Relaxed structures from a DFT study of the etch step *Al + *NH2 + HCl(g) → *Al-Cl + NH3(g) (HCl turning NH2 into NH3) on AlN(0001), with NH2 on three in four of the top Al atoms and NH3 on the rest

They can include metastable forms, forms that only their symmetry keeps from distorting, and reference structures, such as a clean host or a free molecule. Many lattices were held, and may come from another functional. Learned potentials proposed many of the starting structures, and made any amorphous part.

A slab (48 Al, 1 Cl, 37 H and 60 N atoms), relaxed in r2SCAN+rVV10 with the first 57 atoms held:
146
Lattice="10.7517 0 0 -5.3759 9.3113 0 0 0 27.5" pbc="T T F"
H 1.787 0.009 6
H -0.886 1.552 6
H 1.786 3.095 6
H 7.163 3.113 6
H 4.49 4.656 6
H 1.787 6.216 6
H 7.163 6.199 6
H -0.885 7.759 6
H 1.787 9.303 6
N 7.169 0.002 7.022
N 4.48 1.552 7.023
N 9.854 1.552 7.022
N 1.793 3.106 7.022
N 7.169 3.103 7.022
N -0.896 4.656 7.023
N 4.478 4.656 7.022
N -3.583 6.209 7.023
N 1.793 6.206 7.022
N -0.897 7.76 7.023
N 4.48 7.759 7.023
N -3.583 9.31 7.023
Al 3.621 0.063 7.587
Al 0.896 1.552 7.617
Al 6.199 1.552 7.587
Al 3.62 3.041 7.587
Al -1.755 3.167 7.587
Al 0.823 4.656 7.587
Al 6.272 4.656 7.617
Al -1.755 6.144 7.587
Al 3.62 6.271 7.587
Al 0.896 7.76 7.617
Al 6.199 7.759 7.587
Al 3.621 9.248 7.587
N 3.584 0 9.482
N 8.96 0 9.482
N 0.896 1.552 9.482
N 6.272 1.552 9.482
N -1.792 3.104 9.482
N 3.584 3.104 9.482
N 0.896 4.656 9.482
N 6.272 4.656 9.482
N -1.792 6.207 9.482
N 3.584 6.207 9.482
N -4.48 7.759 9.482
N 0.896 7.759 9.482
Al 1.792 0 10.07
Al 7.168 0 10.07
Al -0.896 1.552 10.07
Al 4.48 1.552 10.07
Al 1.792 3.104 10.07
Al 7.168 3.104 10.07
Al -0.896 4.656 10.07
Al 4.48 4.656 10.07
Al -3.584 6.207 10.07
Al 1.792 6.207 10.07
Al -0.896 7.759 10.07
Al 4.48 7.759 10.07
N 1.794 0.008 11.947
N -0.89 1.551 11.949
N 7.169 3.11 11.95
N 4.483 4.649 11.949
N 1.793 6.212 11.947
N 7.161 6.204 11.946
N -0.895 7.755 11.946
N 4.48 1.553 11.954
N 1.788 3.102 11.952
N -0.894 4.654 11.959
N 4.482 7.758 11.956
N 1.787 9.31 11.953
Al 8.961 0.004 12.55
Al 0.898 1.553 12.586
Al 6.272 1.563 12.556
Al 3.577 3.104 12.572
Al 8.961 3.097 12.566
Al 0.905 4.66 12.57
Al 6.269 4.656 12.582
Al -1.803 6.208 12.561
Al 3.584 6.197 12.561
Al -4.468 7.765 12.559
Al 0.891 7.753 12.567
Al -1.791 9.306 12.563
N 6.281 1.566 14.441
N -1.784 3.092 14.45
N -1.815 6.202 14.436
N 3.594 6.196 14.437
N -4.466 7.778 14.435
N 0.892 7.759 14.444
N -1.777 9.302 14.439
N 3.575 9.31 14.435
N 0.894 1.552 14.464
N 3.572 3.092 14.454
N 0.907 4.677 14.453
N 6.268 4.654 14.459
Al 4.489 1.541 14.997
Al -0.895 4.661 14.97
Al 4.492 7.754 14.954
Al 1.78 9.303 14.974
Al 1.813 0.012 15.087
Al 9.86 1.54 15.083
Al 1.778 3.109 15.091
Al 7.184 3.125 15.082
Al 4.478 4.639 15.084
Al 1.812 6.229 15.096
Al 7.146 6.214 15.08
Al -0.898 7.741 15.071
N 1.954 0.143 16.915
N 7.208 0.196 16.888
N -0.792 1.392 16.931
N 4.403 1.604 16.916
N 1.599 3.232 16.928
N 7.236 3.154 16.925
N 4.513 4.487 16.921
N -0.877 4.692 16.896
N 6.95 6.263 16.917
N 1.946 6.45 16.917
N -0.895 7.521 16.883
N 4.508 7.788 16.877
H 7.16 1.224 17.043
H 3.422 1.318 17.101
H 4.516 2.602 17.167
H -0.159 4.035 17.232
H -0.651 5.67 17.169
H -1.783 7.17 17.224
H 5.278 7.171 17.183
H 3.595 7.416 17.194
H 4.672 8.762 17.188
H -0.029 1.974 17.276
H 1.745 4.146 17.339
H -1.796 4.448 17.262
H 2.714 9.202 17.282
H 6.405 3.404 17.449
H 3.66 4.313 17.434
H 5.096 5.132 17.44
H 1.145 6.775 17.446
H -2.742 8.911 17.433
H 1.152 0.333 17.501
H 7.155 5.434 17.461
H 2.526 5.876 17.512
H -3.571 7.089 17.453
H 4.934 1.053 17.618
H 9.192 1.522 17.573
H 1.963 2.525 17.553
H 7.972 2.891 17.561
H -0.534 8.118 17.632
H 1.137 9.142 17.581
Cl 0.144 9.28 19.362

A slab (48 Al, 1 Cl, 37 H and 60 N atoms), relaxed in r2SCAN+rVV10 with the first 57 atoms held:
146
Lattice="10.7517 0 0 -5.3759 9.3113 0 0 0 27.5" pbc="T T F"
H 1.787 0.009 6
H -0.886 1.552 6
H 1.786 3.095 6
H 7.163 3.113 6
H 4.49 4.656 6
H 1.787 6.216 6
H 7.163 6.199 6
H -0.885 7.759 6
H 1.787 9.303 6
N 7.169 0.002 7.022
N 4.48 1.552 7.023
N 9.854 1.552 7.022
N 1.793 3.106 7.022
N 7.169 3.103 7.022
N -0.896 4.656 7.023
N 4.478 4.656 7.022
N -3.583 6.209 7.023
N 1.793 6.206 7.022
N -0.897 7.76 7.023
N 4.48 7.759 7.023
N -3.583 9.31 7.023
Al 3.621 0.063 7.587
Al 0.896 1.552 7.617
Al 6.199 1.552 7.587
Al 3.62 3.041 7.587
Al -1.755 3.167 7.587
Al 0.823 4.656 7.587
Al 6.272 4.656 7.617
Al -1.755 6.144 7.587
Al 3.62 6.271 7.587
Al 0.896 7.76 7.617
Al 6.199 7.759 7.587
Al 3.621 9.248 7.587
N 3.584 0 9.482
N 8.96 0 9.482
N 0.896 1.552 9.482
N 6.272 1.552 9.482
N -1.792 3.104 9.482
N 3.584 3.104 9.482
N 0.896 4.656 9.482
N 6.272 4.656 9.482
N -1.792 6.207 9.482
N 3.584 6.207 9.482
N -4.48 7.759 9.482
N 0.896 7.759 9.482
Al 1.792 0 10.07
Al 7.168 0 10.07
Al -0.896 1.552 10.07
Al 4.48 1.552 10.07
Al 1.792 3.104 10.07
Al 7.168 3.104 10.07
Al -0.896 4.656 10.07
Al 4.48 4.656 10.07
Al -3.584 6.207 10.07
Al 1.792 6.207 10.07
Al -0.896 7.759 10.07
Al 4.48 7.759 10.07
N -0.884 4.652 11.939
N 1.799 6.218 11.948
N 7.124 6.203 11.914
N -0.883 7.755 11.938
N 1.809 0.006 11.959
N 7.163 0.001 11.96
N 4.479 1.539 11.975
N -0.889 1.56 11.962
N 1.788 3.1 11.952
N 7.18 3.11 11.96
N 4.474 4.642 11.951
N 4.476 7.767 11.957
Al -1.829 6.202 12.46
Al 8.96 0.014 12.564
Al 0.903 1.551 12.594
Al 6.278 1.565 12.571
Al -1.776 3.119 12.595
Al 3.573 3.096 12.58
Al 0.911 4.665 12.564
Al 6.261 4.65 12.576
Al 3.59 6.199 12.566
Al -4.475 7.77 12.552
Al 0.9 7.754 12.575
Al -1.778 9.28 12.6
N -1.918 6.195 14.265
N 6.249 4.642 14.448
N 0.928 4.701 14.439
N 3.613 6.202 14.446
N -4.478 7.792 14.424
N 8.949 0.022 14.452
N 0.91 1.544 14.472
N 6.288 1.575 14.46
N 3.563 3.071 14.466
N -1.744 3.161 14.505
N 0.902 7.756 14.474
N -1.733 9.218 14.526
Al 7.162 0.01 15.009
Al 4.493 1.525 15.01
Al -0.871 4.796 14.982
Al 7.115 6.212 15.019
Al -0.885 7.549 15.028
Al 4.495 7.775 14.968
Al -0.876 1.571 15.11
Al 1.758 3.122 15.094
Al 7.199 3.143 15.102
Al 4.476 4.627 15.087
Al 1.843 6.233 15.117
Al -3.556 9.31 15.108
N -0.742 6.079 16.424
N 1.969 0.15 16.932
N 7.161 0.209 16.937
N 4.377 1.613 16.93
N 7.241 3.036 16.948
N 1.516 3.327 16.905
N 4.51 4.477 16.929
H -1.65 6.133 16.89
N 7.037 6.261 16.87
N 2.066 6.493 16.939
N 4.583 7.862 16.887
N 9.917 1.413 16.961
H 7.129 1.259 17.117
H 3.369 1.401 17.093
H 4.582 2.584 17.222
H -0.057 6.077 17.166
H 5.39 7.301 17.198
H 3.7 7.441 17.217
H 4.668 8.864 17.173
H -0.088 2.04 17.268
H 1.485 4.269 17.277
H 9.09 1.753 17.44
H 6.397 3.412 17.375
H 3.635 4.29 17.403
H 7.256 5.429 17.408
H -3.369 7.066 17.383
H 2.64 9.191 17.373
H 1.157 0.335 17.509
H 4.831 0.929 17.546
H 8.02 3.435 17.475
H 5.06 5.145 17.457
H 2.673 5.887 17.473
H -2.726 8.945 17.487
H 1.016 9.06 17.463
H 1.835 2.687 17.62
H 1.416 6.943 17.576
H -0.477 4.031 18.452
Cl -0.574 8.256 18.61
N -1.323 4.353 18.918
H -1.174 5.332 19.155
H -1.381 3.85 19.798

A slab (48 Al, 1 Cl, 37 H and 60 N atoms), relaxed in r2SCAN+rVV10 with the first 57 atoms held:
146
Lattice="10.7517 0 0 -5.3759 9.3113 0 0 0 27.5" pbc="T T F"
H 1.787 0.009 6
H -0.886 1.552 6
H 1.786 3.095 6
H 7.163 3.113 6
H 4.49 4.656 6
H 1.787 6.216 6
H 7.163 6.199 6
H -0.885 7.759 6
H 1.787 9.303 6
N 7.169 0.002 7.022
N 4.48 1.552 7.023
N 9.854 1.552 7.022
N 1.793 3.106 7.022
N 7.169 3.103 7.022
N -0.896 4.656 7.023
N 4.478 4.656 7.022
N -3.583 6.209 7.023
N 1.793 6.206 7.022
N -0.897 7.76 7.023
N 4.48 7.759 7.023
N -3.583 9.31 7.023
Al 3.621 0.063 7.587
Al 0.896 1.552 7.617
Al 6.199 1.552 7.587
Al 3.62 3.041 7.587
Al -1.755 3.167 7.587
Al 0.823 4.656 7.587
Al 6.272 4.656 7.617
Al -1.755 6.144 7.587
Al 3.62 6.271 7.587
Al 0.896 7.76 7.617
Al 6.199 7.759 7.587
Al 3.621 9.248 7.587
N 3.584 0 9.482
N 8.96 0 9.482
N 0.896 1.552 9.482
N 6.272 1.552 9.482
N -1.792 3.104 9.482
N 3.584 3.104 9.482
N 0.896 4.656 9.482
N 6.272 4.656 9.482
N -1.792 6.207 9.482
N 3.584 6.207 9.482
N -4.48 7.759 9.482
N 0.896 7.759 9.482
Al 1.792 0 10.07
Al 7.168 0 10.07
Al -0.896 1.552 10.07
Al 4.48 1.552 10.07
Al 1.792 3.104 10.07
Al 7.168 3.104 10.07
Al -0.896 4.656 10.07
Al 4.48 4.656 10.07
Al -3.584 6.207 10.07
Al 1.792 6.207 10.07
Al -0.896 7.759 10.07
Al 4.48 7.759 10.07
N -0.884 4.652 11.939
N 1.799 6.218 11.947
N 7.123 6.203 11.914
N -0.883 7.755 11.937
N 1.809 0.006 11.959
N 7.163 0.002 11.96
N 4.478 1.539 11.975
N -0.889 1.56 11.962
N 1.788 3.1 11.952
N 7.18 3.11 11.96
N 4.474 4.642 11.951
N 4.475 7.767 11.957
Al -1.83 6.202 12.46
Al 8.96 0.014 12.565
Al 0.903 1.551 12.594
Al 6.277 1.565 12.571
Al -1.777 3.119 12.595
Al 3.572 3.096 12.581
Al 0.911 4.665 12.563
Al 6.261 4.651 12.576
Al 3.59 6.2 12.567
Al -4.476 7.77 12.553
Al 0.9 7.754 12.575
Al -1.779 9.28 12.6
N -1.92 6.194 14.265
N 6.248 4.642 14.448
N 0.928 4.701 14.438
N 3.612 6.203 14.447
N -4.478 7.792 14.425
N 8.948 0.022 14.453
N 0.91 1.545 14.472
N 6.287 1.575 14.46
N 3.562 3.072 14.466
N -1.744 3.161 14.504
N 0.901 7.757 14.473
N -1.733 9.217 14.526
Al 7.161 0.009 15.009
Al 4.492 1.525 15.01
Al -0.87 4.796 14.98
Al 7.114 6.211 15.021
Al -0.886 7.549 15.027
Al 4.495 7.775 14.97
Al -0.876 1.573 15.111
Al 1.757 3.123 15.096
Al 7.199 3.143 15.102
Al 4.475 4.627 15.088
Al 1.841 6.234 15.117
Al -3.556 9.309 15.107
N -0.741 6.079 16.421
N 1.966 0.152 16.932
N 7.156 0.205 16.938
N 4.373 1.615 16.931
N 7.239 3.036 16.949
N 1.522 3.327 16.906
N 4.507 4.478 16.929
H -1.649 6.13 16.889
N 7.038 6.264 16.873
N 2.067 6.497 16.939
N 4.582 7.863 16.889
N 9.912 1.421 16.962
H 7.126 1.252 17.121
H 3.365 1.402 17.093
H 4.577 2.586 17.222
H -0.054 6.075 17.161
H 5.39 7.303 17.201
H 3.698 7.441 17.217
H 4.666 8.865 17.176
H -0.101 2.053 17.275
H 1.46 4.263 17.288
H 9.078 1.748 17.438
H 6.393 3.415 17.37
H 3.631 4.286 17.401
H 7.266 5.44 17.42
H -3.37 7.074 17.378
H 2.632 9.181 17.376
H 1.153 0.34 17.505
H 4.829 0.933 17.547
H 8.012 3.447 17.473
H 5.056 5.144 17.461
H 2.672 5.881 17.464
H -2.731 8.947 17.489
H 1.009 9.056 17.461
H 1.814 2.679 17.624
H 1.415 6.936 17.582
H -0.57 4.12 18.595
Cl -0.583 8.259 18.614
N -1.419 4.519 18.987
H -1.232 5.512 19.129
H -1.53 4.114 19.911

A slab (48 Al, 1 Cl, 37 H and 60 N atoms), relaxed in r2SCAN+rVV10 with the first 57 atoms held:
146
Lattice="10.7517 0 0 -5.3759 9.3113 0 0 0 27.5" pbc="T T F"
H 1.787 0.009 6
H -0.886 1.552 6
H 1.786 3.095 6
H 7.163 3.113 6
H 4.49 4.656 6
H 1.787 6.216 6
H 7.163 6.199 6
H -0.885 7.759 6
H 1.787 9.303 6
N 7.169 0.002 7.022
N 4.48 1.552 7.023
N 9.854 1.552 7.022
N 1.793 3.106 7.022
N 7.169 3.103 7.022
N -0.896 4.656 7.023
N 4.478 4.656 7.022
N -3.583 6.209 7.023
N 1.793 6.206 7.022
N -0.897 7.76 7.023
N 4.48 7.759 7.023
N -3.583 9.31 7.023
Al 3.621 0.063 7.587
Al 0.896 1.552 7.617
Al 6.199 1.552 7.587
Al 3.62 3.041 7.587
Al -1.755 3.167 7.587
Al 0.823 4.656 7.587
Al 6.272 4.656 7.617
Al -1.755 6.144 7.587
Al 3.62 6.271 7.587
Al 0.896 7.76 7.617
Al 6.199 7.759 7.587
Al 3.621 9.248 7.587
N 3.584 0 9.482
N 8.96 0 9.482
N 0.896 1.552 9.482
N 6.272 1.552 9.482
N -1.792 3.104 9.482
N 3.584 3.104 9.482
N 0.896 4.656 9.482
N 6.272 4.656 9.482
N -1.792 6.207 9.482
N 3.584 6.207 9.482
N -4.48 7.759 9.482
N 0.896 7.759 9.482
Al 1.792 0 10.07
Al 7.168 0 10.07
Al -0.896 1.552 10.07
Al 4.48 1.552 10.07
Al 1.792 3.104 10.07
Al 7.168 3.104 10.07
Al -0.896 4.656 10.07
Al 4.48 4.656 10.07
Al -3.584 6.207 10.07
Al 1.792 6.207 10.07
Al -0.896 7.759 10.07
Al 4.48 7.759 10.07
N 1.792 0.008 11.945
N -0.891 1.554 11.947
N 1.785 3.108 11.948
N 7.167 3.108 11.949
N 4.484 4.653 11.947
N 7.168 6.202 11.949
N 4.478 1.553 11.955
N -0.897 4.657 11.953
N 1.79 6.21 11.952
N -0.893 7.754 11.957
N 4.483 7.757 11.954
N 1.789 9.307 11.952
Al 8.965 0.005 12.546
Al -1.796 9.308 12.55
Al 0.897 1.559 12.576
Al 6.275 1.558 12.553
Al -1.789 3.106 12.574
Al 3.572 3.111 12.562
Al 0.89 4.659 12.586
Al 6.271 4.655 12.58
Al -1.796 6.196 12.576
Al 3.584 6.198 12.561
Al -4.467 7.761 12.556
Al 0.899 7.753 12.57
N 6.273 1.546 14.438
N 0.899 1.558 14.446
N 3.569 3.1 14.439
N 8.96 3.099 14.445
N 3.593 6.199 14.438
N -4.461 7.773 14.43
N -1.786 9.304 14.436
N 3.586 9.309 14.429
N 0.89 4.675 14.464
N 6.269 4.655 14.454
N -1.801 6.211 14.466
N 0.894 7.764 14.463
Al 7.187 -0.001 14.998
Al 4.479 1.556 14.963
Al -0.901 7.753 14.987
Al 4.496 7.754 14.96
Al 1.793 0.019 15.066
Al -0.889 1.555 15.063
Al 1.771 3.118 15.088
Al 7.176 3.109 15.075
Al 4.482 4.643 15.075
Al -0.907 4.651 15.119
Al 1.808 6.211 15.097
Al 7.149 6.209 15.085
N 1.881 0.222 16.901
N 7.189 0.181 16.927
N 9.908 1.453 16.924
N 4.366 1.628 16.894
N 7.182 2.952 16.929
N 1.671 3.229 16.913
N 4.493 4.479 16.917
N -1.096 4.64 16.943
N 6.945 6.239 16.932
N 1.977 6.45 16.916
N 4.558 7.809 16.875
H 3.419 1.223 17.106
H 7.132 1.235 17.116
H 4.424 2.636 17.144
H -0.095 2.1 17.187
H 5.385 7.244 17.172
H 3.677 7.415 17.238
Cl -0.887 7.853 17.237
H 4.652 8.799 17.16
H 1.012 0.537 17.319
H 9.069 1.857 17.331
H 7.985 3.498 17.267
H 1.47 4.119 17.347
H 3.587 4.312 17.341
H 7.16 5.323 17.316
H 1.012 8.993 17.315
H 5.042 1.12 17.447
H 6.345 3.349 17.35
H -1.166 5.526 17.422
H 2.565 5.791 17.409
H -3.148 6.854 17.396
H -0.452 4.06 17.462
H 5.028 5.142 17.466
H 1.141 6.591 17.469
H -3.134 8.785 17.475
H 2.597 9.154 17.485
H 1.957 2.543 17.594
H 9.568 0.505 19.008
N 3.571 9.201 19.534
H 4.145 8.463 19.929
H 8.579 0.429 20.311

A slab (48 Al, 1 Cl, 34 H and 59 N atoms), relaxed in r2SCAN+rVV10 with the first 57 atoms held:
142
Lattice="10.7517 0 0 -5.3759 9.3113 0 0 0 27.5" pbc="T T F"
H 1.787 0.009 6
H -0.886 1.552 6
H 1.786 3.095 6
H 7.163 3.113 6
H 4.49 4.656 6
H 1.787 6.216 6
H 7.163 6.199 6
H -0.885 7.759 6
H 1.787 9.303 6
N 7.169 0.002 7.022
N 4.48 1.552 7.023
N 9.854 1.552 7.022
N 1.793 3.106 7.022
N 7.169 3.103 7.022
N -0.896 4.656 7.023
N 4.478 4.656 7.022
N -3.583 6.209 7.023
N 1.793 6.206 7.022
N -0.897 7.76 7.023
N 4.48 7.759 7.023
N -3.583 9.31 7.023
Al 3.621 0.063 7.587
Al 0.896 1.552 7.617
Al 6.199 1.552 7.587
Al 3.62 3.041 7.587
Al -1.755 3.167 7.587
Al 0.823 4.656 7.587
Al 6.272 4.656 7.617
Al -1.755 6.144 7.587
Al 3.62 6.271 7.587
Al 0.896 7.76 7.617
Al 6.199 7.759 7.587
Al 3.621 9.248 7.587
N 3.584 0 9.482
N 8.96 0 9.482
N 0.896 1.552 9.482
N 6.272 1.552 9.482
N -1.792 3.104 9.482
N 3.584 3.104 9.482
N 0.896 4.656 9.482
N 6.272 4.656 9.482
N -1.792 6.207 9.482
N 3.584 6.207 9.482
N -4.48 7.759 9.482
N 0.896 7.759 9.482
Al 1.792 0 10.07
Al 7.168 0 10.07
Al -0.896 1.552 10.07
Al 4.48 1.552 10.07
Al 1.792 3.104 10.07
Al 7.168 3.104 10.07
Al -0.896 4.656 10.07
Al 4.48 4.656 10.07
Al -3.584 6.207 10.07
Al 1.792 6.207 10.07
Al -0.896 7.759 10.07
Al 4.48 7.759 10.07
N 1.789 0.006 11.946
N -0.888 1.556 11.945
N 4.471 1.555 11.948
N 1.784 3.106 11.947
N 7.171 3.114 11.945
N 4.487 4.651 11.948
N 1.796 6.202 11.945
N -0.901 7.754 11.948
N -0.896 4.658 11.952
N 7.166 6.203 11.951
N 4.487 7.755 11.951
N 1.79 9.308 11.98
Al 8.995 0.003 12.533
Al 6.258 1.585 12.525
Al 0.881 7.723 12.534
Al 0.9 1.559 12.585
Al -1.786 3.11 12.583
Al 3.569 3.114 12.569
Al 0.89 4.654 12.59
Al 6.272 4.658 12.593
Al -1.801 6.195 12.582
Al 3.59 6.196 12.57
Al -4.465 7.759 12.572
Al -1.801 9.309 12.555
N 6.26 1.556 14.42
N -1.785 3.1 14.448
N 3.568 3.1 14.442
N 3.6 6.199 14.441
N 0.884 7.749 14.428
N -4.467 7.773 14.445
N -1.786 9.309 14.434
N 3.589 9.308 14.435
N 0.895 1.557 14.452
N 6.277 4.645 14.465
N 0.896 4.68 14.461
N -1.8 6.218 14.465
Al 1.789 9.309 14.692
Al 4.466 1.557 14.987
Al 4.498 7.744 15.011
Al -0.907 7.76 15.012
Al 1.795 0.022 15.087
Al -0.883 1.567 15.095
Al 1.768 3.12 15.104
Al 7.189 3.1 15.113
Al 4.487 4.639 15.092
Al -0.902 4.66 15.126
Al 1.815 6.211 15.105
Al 7.152 6.206 15.107
N 1.91 0.231 16.91
N 9.839 1.38 16.934
N 4.48 1.643 16.908
N 7.244 2.851 16.927
N 1.663 3.233 16.917
N 4.504 4.479 16.926
N -1.082 4.664 16.941
N 6.961 6.227 16.946
N 1.996 6.517 16.89
N 4.536 7.865 16.916
H 4.517 2.662 17.142
H 3.579 1.221 17.205
Cl -0.779 7.934 17.201
H 4.62 8.879 17.165
H 8.91 1.656 17.262
H -0.262 2.045 17.347
H 8.028 3.411 17.281
H 7.219 5.317 17.323
H 5.332 7.3 17.262
H 3.628 7.512 17.254
H 1.047 0.519 17.358
H 5.247 1.166 17.373
H 1.502 4.123 17.367
H 3.607 4.351 17.38
H -1.127 5.555 17.416
H 2.591 5.914 17.441
H -3.168 6.873 17.419
H 6.426 3.141 17.451
H -0.435 4.079 17.451
H 5.093 5.111 17.457
H 1.25 6.865 17.474
H -3.044 8.823 17.48
H 1.942 2.524 17.578
H 8.556 0.341 18.783
N 2.599 9.042 19.352
H 3.238 8.435 19.857
H 7.541 0.326 20.051

A slab (48 Al, 1 Cl, 37 H and 60 N atoms), relaxed in r2SCAN+rVV10 with the first 57 atoms held:
146
Lattice="10.7517 0 0 -5.3759 9.3113 0 0 0 27.5" pbc="T T F"
H 1.787 0.009 6
H -0.886 1.552 6
H 1.786 3.095 6
H 7.163 3.113 6
H 4.49 4.656 6
H 1.787 6.216 6
H 7.163 6.199 6
H -0.885 7.759 6
H 1.787 9.303 6
N 7.169 0.002 7.022
N 4.48 1.552 7.023
N 9.854 1.552 7.022
N 1.793 3.106 7.022
N 7.169 3.103 7.022
N -0.896 4.656 7.023
N 4.478 4.656 7.022
N -3.583 6.209 7.023
N 1.793 6.206 7.022
N -0.897 7.76 7.023
N 4.48 7.759 7.023
N -3.583 9.31 7.023
Al 3.621 0.063 7.587
Al 0.896 1.552 7.617
Al 6.199 1.552 7.587
Al 3.62 3.041 7.587
Al -1.755 3.167 7.587
Al 0.823 4.656 7.587
Al 6.272 4.656 7.617
Al -1.755 6.144 7.587
Al 3.62 6.271 7.587
Al 0.896 7.76 7.617
Al 6.199 7.759 7.587
Al 3.621 9.248 7.587
N 3.584 0 9.482
N 8.96 0 9.482
N 0.896 1.552 9.482
N 6.272 1.552 9.482
N -1.792 3.104 9.482
N 3.584 3.104 9.482
N 0.896 4.656 9.482
N 6.272 4.656 9.482
N -1.792 6.207 9.482
N 3.584 6.207 9.482
N -4.48 7.759 9.482
N 0.896 7.759 9.482
Al 1.792 0 10.07
Al 7.168 0 10.07
Al -0.896 1.552 10.07
Al 4.48 1.552 10.07
Al 1.792 3.104 10.07
Al 7.168 3.104 10.07
Al -0.896 4.656 10.07
Al 4.48 4.656 10.07
Al -3.584 6.207 10.07
Al 1.792 6.207 10.07
Al -0.896 7.759 10.07
Al 4.48 7.759 10.07
N 1.791 0.007 11.946
N -0.89 1.555 11.947
N 7.161 3.108 11.949
N 7.166 6.199 11.948
N -0.893 7.76 11.944
N 4.478 1.554 11.957
N 1.791 3.104 11.953
N -0.896 4.656 11.955
N 4.483 4.653 11.954
N 1.791 6.209 11.951
N 4.482 7.756 11.951
N 1.79 9.309 11.952
Al 8.967 0.003 12.546
Al 0.899 1.556 12.58
Al 6.271 1.556 12.56
Al 3.58 3.108 12.579
Al 8.952 3.102 12.56
Al 0.898 4.655 12.569
Al 6.269 4.654 12.59
Al -1.795 6.213 12.56
Al 3.584 6.201 12.566
Al -4.47 7.76 12.551
Al 0.892 7.754 12.568
Al -1.792 9.307 12.563
N 8.971 0.001 14.424
N 6.273 1.545 14.447
N 8.946 3.102 14.435
N -1.792 6.22 14.436
N 3.587 6.207 14.45
N -4.465 7.762 14.422
N 0.897 7.758 14.445
N -1.791 9.303 14.438
N 0.897 1.559 14.458
N 3.577 3.103 14.465
N 0.89 4.664 14.455
N 6.267 4.653 14.472
Al 4.482 1.539 15.014
Al -0.913 4.658 14.985
Al 4.499 7.759 14.972
Al 1.799 9.31 14.986
Al 1.794 0.006 15.058
Al -0.896 1.562 15.061
Al 1.779 3.11 15.097
Al 7.165 3.098 15.104
Al 4.477 4.652 15.102
Al -3.583 6.209 15.062
Al 1.794 6.214 15.066
Al -0.887 7.764 15.082
N 1.844 0.114 16.904
N 9.852 1.507 16.918
N 4.349 1.559 16.921
N 1.617 3.2 16.935
N 4.481 4.611 16.943
N -1.018 4.678 16.916
N 7.082 6.257 16.918
N 1.903 6.352 16.911
N -0.849 7.705 16.93
N 4.659 7.781 16.908
N 2.036 9.19 16.876
N 7.175 3.166 16.95
H 8.328 0.259 17.132
H 3.429 1.11 17.133
H 5.546 7.26 17.132
H 2.075 8.158 17.054
H -0.083 2.03 17.24
H 4.324 2.539 17.214
H -1.911 4.217 17.193
H -1.003 5.66 17.24
H 4.734 8.756 17.236
H 1.056 0.595 17.322
H 6.289 3.575 17.251
H -0.234 4.149 17.309
H 7.076 5.327 17.329
H 2.658 5.82 17.328
H 9.085 1.98 17.386
H 1.749 4.11 17.357
H -2.874 6.71 17.359
H 3.882 7.331 17.387
H -0.017 7.967 17.447
H -1.567 8.24 17.408
H -3.458 8.565 17.434
H 3.711 4.261 17.494
H 5.068 5.191 17.526
H 1.103 6.326 17.53
H 6.781 0.241 17.646
H 5.017 1.129 17.6
H 7.243 2.35 17.554
H 1.98 2.498 17.566
Cl 5.991 0.707 19.353
